Relaxed surfaces of RhNb8 (R-3)

Miller indices refer to the conventional cell with roughly a = 8.0 Å, c = 8.5 Å. A slab's termination, or an adsorbate's site, needn't be the most stable one. Unless it was free, the lattice is the bulk crystal's, which may come from another functional.

A (10-10) slab (40 Nb and 5 Rh atoms), relaxed in r2SCAN:
45
Lattice="7.9696 0 0 0 8.5586 0 0 0 23.9865" pbc="T T F"
Nb 2.72 1.021 7.42
Nb 5.325 1.909 7.43
Nb 0.066 2.816 7.446
Nb 2.711 3.796 7.394
Nb 5.33 4.683 7.404
Nb 2.649 6.673 7.441
Nb 7.956 5.7 7.466
Nb 5.276 7.559 7.451
Rh 7.963 0.017 7.639
Nb 3.997 0.023 9.674
Nb 6.632 0.96 9.671
Nb 1.371 1.949 9.684
Rh 4.002 2.855 9.68
Nb 6.645 3.789 9.668
Nb 1.324 4.756 9.69
Nb 3.969 5.666 9.681
Nb 6.621 6.617 9.681
Nb 1.355 7.599 9.652
Nb 2.646 0.97 11.973
Nb 5.324 1.883 12.014
Nb 7.961 2.873 12.013
Nb 2.651 3.821 12.012
Nb 5.31 4.733 11.992
Rh 0 5.706 11.993
Nb 2.659 6.679 11.994
Nb 5.319 7.591 11.974
Nb 0.009 8.539 11.973
Nb 6.598 0.904 14.303
Nb 1.338 1.893 14.316
Nb 3.973 2.83 14.313
Nb 6.615 3.813 14.334
Nb 1.349 4.794 14.305
Nb 4.001 5.745 14.306
Nb 6.645 6.655 14.297
Nb 1.325 7.622 14.318
Rh 3.968 8.557 14.307
Rh 0.006 2.835 16.347
Nb 7.904 0.037 16.541
Nb 2.694 3.852 16.535
Nb 5.321 4.739 16.545
Nb 0.013 5.711 16.521
Nb 2.644 0.943 16.557
Nb 5.25 1.832 16.566
Nb 2.639 6.729 16.582
Nb 5.259 7.615 16.592

A (2-1-13) slab (40 Nb and 5 Rh atoms), relaxed in r2SCAN:
45
Lattice="5.4139 0 0 -0.452 12.4954 0 0 0 24.0947" pbc="T T F"
Nb 0.063 7.698 7.433
Nb 3.016 9.058 7.421
Nb 0.534 10.428 7.426
Nb 3.536 11.784 7.447
Nb 1.516 0.692 7.459
Nb 4.53 2.115 7.47
Nb 2.093 3.493 7.525
Nb 2.57 6.337 7.476
Rh 5.02 4.911 7.649
Nb 0.071 0.014 9.726
Nb 3.035 1.396 9.741
Nb 0.587 2.783 9.739
Nb 3.522 4.192 9.726
Nb 1.06 5.609 9.688
Nb 4.012 7.038 9.712
Nb 1.567 8.394 9.7
Rh 4.538 9.757 9.718
Nb 2.096 11.122 9.697
Rh 4.51 2.117 12.047
Nb 2.053 3.517 12.044
Nb 4.991 4.901 12.036
Nb 0.104 7.67 12.021
Nb 0.609 10.432 12.034
Nb 1.553 0.717 12.05
Nb 2.545 6.298 12.061
Nb 3.05 9.06 12.074
Nb 3.577 11.829 12.059
Nb 0.084 0.043 14.369
Nb 3.019 1.451 14.356
Nb 0.571 2.838 14.353
Nb 3.535 4.221 14.368
Nb 1.059 5.608 14.397
Rh 4.03 6.973 14.377
Nb 1.587 8.336 14.394
Nb 4.556 9.692 14.383
Nb 2.094 11.121 14.407
Rh 3.548 11.819 16.446
Nb 1.513 0.742 16.57
Nb 4.49 2.119 16.624
Nb 2.09 3.543 16.636
Nb 5.032 4.946 16.648
Nb 0.585 10.393 16.619
Nb 2.62 6.301 16.668
Nb 0.138 7.672 16.674
Nb 3.091 9.031 16.661

A (10-11) slab (24 Nb and 3 Rh atoms), relaxed in r2SCAN with the first 11 atoms held:
27
Lattice="5.4139 0 0 -0.452 5.395 0 0 0 30.2974" pbc="T T F"
Nb 2.505 0.758 12.162
Rh 4.51 4.904 12.763
Nb 1.553 3.654 13.363
Nb 4.006 2.396 13.953
Nb 1.04 1.13 14.54
Nb 3.059 5.288 15.152
Nb 0.095 4.028 15.746
Nb 2.566 2.79 16.358
Nb 5.014 1.525 16.945
Nb 2.053 0.267 17.535
Rh 4.058 4.412 18.135
Rh -0.356 5.303 7.743
Nb 2.126 4.251 8.089
Nb 4.497 2.916 8.548
Nb 1.544 1.664 9.125
Nb 3.993 0.403 9.79
Nb 0.6 4.52 10.38
Nb 3.018 3.291 10.969
Nb 0.038 2.017 11.556
Nb 1.116 3.145 18.747
Nb 3.579 1.905 19.338
Nb 0.598 0.617 19.907
Nb 2.605 4.781 20.527
Nb 5.097 3.505 21.143
Nb 2.129 2.247 21.739
Nb 4.632 0.951 22.254
Nb 1.132 5.157 22.699

A (10-11) slab (48 Nb and 6 Rh atoms), relaxed in r2SCAN:
54
Lattice="5.4139 0 0 0.9039 10.79 0 0 0 30.8977" pbc="T T F"
Rh 6.254 10.734 7.776
Nb 4.908 8.416 8.119
Nb 4.492 2.907 8.194
Nb 2.993 0.688 8.594
Nb 3.524 6.132 8.605
Nb 2.023 3.776 9.138
Nb 2.424 9.109 9.153
Nb 1.007 6.807 9.732
Nb 0.529 1.402 9.827
Nb 4.944 4.445 10.346
Nb 5.361 9.82 10.407
Nb 3.489 2.114 10.997
Nb 3.954 7.5 10.976
Nb 2.48 5.192 11.527
Nb 2.906 10.578 11.594
Nb 1.468 8.23 12.149
Nb 1.031 2.849 12.178
Rh 4.964 0.49 12.801
Rh 5.415 5.89 12.757
Nb 3.98 3.547 13.357
Nb 4.411 8.935 13.374
Nb 2.953 6.587 13.928
Nb 2.51 1.195 13.976
Nb 1.498 4.26 14.527
Nb 1.941 9.653 14.544
Nb 5.912 7.297 15.13
Nb 5.471 1.899 15.161
Nb 4.453 4.97 15.737
Nb 4.916 10.362 15.768
Nb 3.012 2.609 16.371
Nb 3.473 8.006 16.353
Nb 2 5.674 16.922
Nb 1.557 0.283 16.97
Nb 0.53 3.322 17.541
Nb 1.003 8.724 17.524
Rh 4.509 0.979 18.14
Rh 4.96 6.38 18.097
Nb 3.479 4.02 18.72
Nb 3.946 9.43 18.748
Nb 2.508 7.081 19.303
Nb 2.03 1.678 19.371
Nb 1.021 4.755 19.901
Nb 1.46 10.16 19.921
Nb 5.467 7.839 20.491
Nb 4.98 2.424 20.552
Nb 3.981 5.467 21.071
Nb 3.503 0.062 21.166
Nb 2.99 8.55 21.744
Nb 2.487 3.093 21.76
Nb 0.986 0.737 22.293
Nb 1.517 6.181 22.304
Nb 5.431 3.963 22.703
Nb 5.92 9.243 22.779
Rh 4.574 6.925 23.121

A (11-20) slab (24 Nb and 3 Rh atoms), relaxed in r2SCAN with the first 9 atoms held:
27
Lattice="5.4139 0 0 -0.9039 7.2739 0 0 0 25.4077" pbc="T T F"
Nb 0.504 0.812 11.378
Nb 2.005 3.238 11.376
Nb 3.511 5.661 11.375
Nb 2.957 0.399 12.705
Nb 4.458 2.825 12.703
Nb 0.547 5.25 12.706
Rh 0 0 14.033
Nb 1.492 2.406 14.033
Nb 3.018 4.868 14.033
Nb 4.002 2.119 7.49
Nb -0.1 4.21 7.521
Nb 1.558 6.772 7.57
Nb 1.094 1.638 8.67
Nb 2.475 4.105 8.688
Nb 4.002 6.492 8.692
Nb 3.5 1.261 10.02
Nb 1.028 6.059 10.045
Rh -0.448 3.635 10.063
Nb 3.95 1.998 15.352
Nb 0.076 4.473 15.372
Nb 1.557 6.874 15.389
Nb 2.541 4.047 16.737
Nb 4.016 6.464 16.723
Nb 0.997 1.609 16.761
Rh -0.409 3.701 17.706
Nb 3.514 1.28 17.866
Nb 1.133 6.107 17.893

A (01-12) slab (24 Nb and 3 Rh atoms), relaxed in r2SCAN:
27
Lattice="5.4139 0 0 0 7.9696 0 0 0 25.2803" pbc="T T F"
Nb 4.096 6.623 7.665
Nb 1.535 0.02 7.915
Nb 4.5 1.3 8.228
Nb 2.05 2.605 8.613
Rh 5.028 3.893 9.128
Nb 2.563 5.322 9.333
Nb 0.064 6.628 9.845
Nb 3.036 0.006 10.24
Nb 0.57 1.322 10.634
Nb 3.522 2.647 11.018
Nb 1.088 3.963 11.382
Nb 4.02 5.307 11.854
Nb 1.552 6.626 12.216
Rh 4.51 0 12.64
Nb 2.054 1.343 13.065
Nb 5 2.662 13.427
Nb 2.518 4.007 13.898
Nb 0.084 5.323 14.262
Nb 3.036 6.647 14.646
Nb 0.57 7.964 15.041
Nb 3.542 1.342 15.436
Nb 1.043 2.648 15.947
Rh 3.992 4.077 16.152
Nb 1.556 5.365 16.667
Nb 4.52 6.67 17.052
Nb 2.071 7.949 17.366
Nb 4.923 1.346 17.615

A (13-41) slab (96 Nb and 12 Rh atoms), relaxed in r2SCAN:
108
Lattice="11.6946 0 0 2.9203 14.3659 0 0 0 25.9885" pbc="T T F"
Nb 4.726 6.402 7.811
Nb 6.024 13.634 7.805
Rh 2.909 14.193 7.766
Nb 7.933 5.86 7.994
Nb 9.335 12.997 8
Nb 11.193 5.305 8.22
Nb 12.585 12.535 8.17
Nb 2.625 4.548 8.3
Nb 4.05 11.824 8.288
Nb 5.813 4.077 8.439
Nb 7.242 11.274 8.436
Nb 8.981 3.541 8.642
Nb 10.443 10.693 8.653
Nb 12.226 2.866 8.79
Nb 13.706 10.095 8.796
Nb 3.719 2.22 9.01
Nb 5.176 9.383 9.015
Nb 10.036 1.097 9.411
Rh 6.893 1.748 9.428
Nb 11.575 8.31 9.433
Rh 8.363 8.954 9.412
Nb 3.105 7.589 9.58
Nb 1.61 0.411 9.671
Nb 6.301 6.97 9.861
Nb 7.724 14.163 9.853
Nb 9.493 6.382 10.044
Nb 10.905 13.553 10.069
Nb 12.681 5.757 10.286
Nb 14.11 12.904 10.331
Nb 4.166 5.089 10.512
Nb 5.624 12.27 10.526
Nb 7.412 4.542 10.722
Nb 8.853 11.718 10.73
Nb 10.59 3.938 10.91
Nb 12.048 11.109 10.923
Rh 2.085 3.29 11.144
Rh 3.543 10.469 11.131
Nb 5.269 2.695 11.339
Nb 6.729 9.876 11.346
Nb 8.509 2.095 11.529
Nb 9.989 9.283 11.526
Nb 11.721 1.504 11.726
Nb 13.199 8.687 11.699
Nb 4.663 8.055 11.934
Nb 3.207 0.881 11.953
Nb 6.384 0.244 12.183
Nb 7.853 7.433 12.169
Nb 11.048 6.84 12.358
Nb 12.502 14.013 12.378
Nb 2.568 6.213 12.542
Nb 4.026 13.379 12.566
Nb 5.767 5.586 12.776
Nb 7.22 12.763 12.799
Rh 8.989 4.976 12.989
Rh 10.429 12.153 13
Nb 12.198 4.366 13.189
Nb 13.651 11.543 13.212
Nb 3.698 3.751 13.422
Nb 5.156 10.916 13.446
Nb 6.917 3.116 13.611
Nb 8.37 10.289 13.63
Nb 10.114 2.519 13.805
Nb 11.566 9.696 13.819
Nb 1.596 1.882 14.036
Nb 3.061 9.075 14.054
Nb 4.777 1.26 14.263
Nb 6.22 8.443 14.289
Nb 7.989 0.669 14.459
Nb 9.429 7.846 14.462
Nb 11.229 0.069 14.649
Nb 12.689 7.253 14.642
Rh 5.638 13.839 14.845
Rh 4.18 6.66 14.858
Nb 7.37 6.02 15.065
Nb 8.828 13.191 15.078
Nb 10.566 5.411 15.259
Nb 12.006 12.587 15.267
Nb 2.099 4.859 15.463
Nb 3.557 12.04 15.477
Nb 5.309 4.225 15.657
Nb 6.738 11.373 15.702
Nb 8.513 3.577 15.92
Nb 9.925 10.747 15.945
Nb 11.694 2.966 16.136
Nb 13.117 10.159 16.127
Nb 3.194 2.352 16.318
Nb 4.618 9.541 16.409
Rh 9.605 1.015 16.56
Nb 6.462 1.667 16.578
Rh 11.055 8.175 16.576
Nb 7.843 8.819 16.555
Nb 1.084 0.544 16.978
Nb 2.547 7.746 16.973
Nb 5.712 7.035 17.192
Nb 7.192 14.263 17.199
Nb 8.975 6.436 17.335
Nb 10.438 13.589 17.346
Nb 13.605 13.052 17.55
Nb 12.177 5.855 17.553
Nb 3.674 5.305 17.7
Nb 5.099 12.582 17.688
Nb 6.833 4.594 17.819
Nb 8.225 11.825 17.769
Nb 10.083 4.133 17.988
Nb 11.485 11.27 17.994
Rh 4.814 2.936 18.222
Nb 1.7 3.496 18.184
Nb 2.997 10.727 18.177

A (11-23) slab (40 Nb and 5 Rh atoms), relaxed in r2SCAN:
45
Lattice="5.4139 0 0 0.452 12.4954 0 0 0 27.1612" pbc="T T F"
Nb 2.555 11.562 7.737
Nb 5.054 0.237 8.349
Nb 3.518 8.484 8.423
Nb 2.563 1.288 8.965
Nb 1.061 9.701 8.993
Rh 4.43 5.512 9.219
Nb 2.11 6.663 9.609
Nb 0.108 2.513 9.651
Nb 4 10.824 9.824
Nb 3.083 3.581 10.398
Nb 5.015 7.801 10.499
Nb 1.549 12.017 10.579
Nb 0.626 4.766 11.151
Rh 4.053 0.643 11.317
Nb 2.571 8.961 11.318
Nb 1.613 1.782 12.033
Nb 3.562 5.926 11.997
Nb 5.502 10.123 12.1
Nb 4.581 2.911 12.761
Nb 1.115 7.11 12.755
Nb 3.023 11.277 12.896
Nb 2.136 4.078 13.517
Rh 4.058 8.261 13.581
Nb 0.566 12.445 13.645
Nb 5.093 5.245 14.265
Nb 3.083 1.116 14.4
Nb 1.587 9.412 14.406
Nb 0.637 2.244 15.128
Nb 2.614 6.399 15.061
Nb 4.554 10.596 15.164
Rh 3.611 3.383 15.844
Nb 5.545 7.561 15.843
Nb 2.077 11.756 16.011
Nb 1.153 4.505 16.582
Nb 3.101 8.721 16.662
Nb 4.581 0.446 16.764
Nb 4.116 5.698 17.338
Nb 2.142 1.514 17.51
Nb 0.592 9.86 17.553
Rh 3.686 11.01 17.942
Nb 5.101 2.739 18.196
Nb 1.641 6.821 18.168
Nb 4.598 8.038 18.738
Nb 2.61 3.79 18.812
Nb 5.561 4.961 19.424

A (3-1-21) slab (40 Nb and 5 Rh atoms), relaxed in r2SCAN:
45
Lattice="5.4139 0 0 1.3559 11.6158 0 0 0 26.9834" pbc="T T F"
Nb 3.547 4.878 7.655
Nb 3.541 0.285 7.962
Nb 4.963 7.2 8.08
Nb 5.09 2.582 8.29
Nb 0.989 4.948 8.798
Rh 6.301 9.566 8.765
Nb 0.992 0.252 9.03
Nb 2.417 7.283 9.262
Nb 2.522 2.653 9.478
Nb 3.882 9.63 9.798
Nb 3.968 5.002 10.199
Nb 3.971 0.418 10.464
Nb 5.37 7.346 10.735
Rh 5.438 2.734 10.955
Nb 1.429 9.713 11.262
Nb 1.486 5.057 11.539
Nb 1.497 0.484 11.811
Nb 2.912 7.461 12.103
Nb 2.949 2.807 12.382
Nb 4.38 9.782 12.676
Nb 4.423 5.157 12.924
Nb 4.465 0.543 13.184
Rh 5.866 7.517 13.492
Nb 0.497 2.876 13.799
Nb 1.895 9.878 14.059
Nb 1.938 5.253 14.307
Nb 2.013 0.612 14.601
Nb 3.406 7.573 14.881
Nb 3.465 2.934 15.173
Nb 4.831 9.977 15.445
Nb 4.889 5.321 15.721
Rh 4.937 0.684 16.029
Nb 0.948 7.688 16.249
Nb 0.991 3 16.519
Nb 2.349 10.032 16.784
Nb 2.436 5.405 17.185
Nb 2.44 0.766 17.506
Nb 3.9 7.751 17.721
Nb 3.97 3.167 17.953
Rh 5.431 5.468 18.219
Nb 5.329 10.086 18.185
Nb 5.286 0.837 18.694
Nb 1.355 7.834 18.903
Nb 1.421 3.133 19.022
Nb 2.771 10.157 19.328

A (11-26) slab (64 Nb and 8 Rh atoms), relaxed in r2SCAN:
72
Lattice="9.6346 0 0 3.0422 12.1278 0 0 0 24.2226" pbc="T T F"
Nb 9.084 4.845 7.543
Nb 1.765 6.085 7.472
Nb 11.772 11.589 7.545
Nb 1.72 0.701 7.568
Nb 3.999 2.154 7.567
Nb 6.789 9.147 7.595
Nb 9.132 10.233 7.566
Rh 6.524 3.504 7.74
Nb 4.226 7.524 7.698
Nb 8.506 1.977 8.707
Nb 1.4 3.306 8.742
Nb 3.832 4.695 8.738
Nb 6.325 6.045 8.667
Nb 8.828 7.393 8.716
Nb 11.251 8.737 8.71
Nb 5.954 0.594 8.765
Nb 4.035 10.039 8.756
Rh 6.565 11.443 8.853
Nb 6.028 8.507 10.038
Nb 0.769 0.414 10.069
Nb 3.249 1.816 10.129
Nb 5.713 3.098 10.084
Nb 8.251 4.442 10.066
Nb 10.724 5.793 10.069
Rh 3.546 7.152 10.145
Nb 8.534 9.817 10.137
Nb 10.958 11.213 10.082
Nb 7.652 1.542 11.429
Rh 10.124 2.893 11.428
Nb 5.459 5.598 11.432
Nb 7.95 6.912 11.429
Nb 3.24 9.618 11.447
Nb 5.74 10.967 11.406
Nb 5.186 0.202 11.468
Nb 2.995 4.259 11.477
Nb 10.426 8.278 11.474
Nb 9.859 5.367 12.748
Nb 7.655 9.385 12.746
Nb 2.423 1.315 12.754
Nb 4.911 2.678 12.816
Nb 7.411 4.027 12.776
Nb 2.7 6.733 12.794
Nb 5.191 8.047 12.79
Rh 10.161 10.752 12.795
Nb 12.633 12.103 12.794
Nb 9.327 2.432 14.141
Nb 2.116 3.827 14.085
Rh 7.104 6.493 14.078
Nb 4.938 10.546 14.138
Nb 7.402 11.829 14.094
Nb 6.839 1.103 14.153
Nb 4.623 5.138 14.184
Nb 9.561 7.852 14.154
Nb 2.399 9.203 14.157
Rh 4.085 2.202 15.37
Nb 1.654 0.923 15.458
Nb 6.616 3.606 15.467
Nb 9.034 4.908 15.512
Nb 1.822 6.252 15.507
Nb 6.818 8.95 15.484
Nb 9.25 10.339 15.481
Nb 11.779 11.668 15.516
Nb 4.325 7.6 15.556
Nb 6.424 6.121 16.524
Rh 4.127 10.14 16.483
Nb 3.861 4.498 16.628
Nb 5.889 0.816 16.655
Nb 8.513 2.056 16.678
Nb 1.518 3.412 16.656
Nb 11.201 8.8 16.68
Nb 6.651 11.491 16.655
Nb 8.885 7.56 16.751
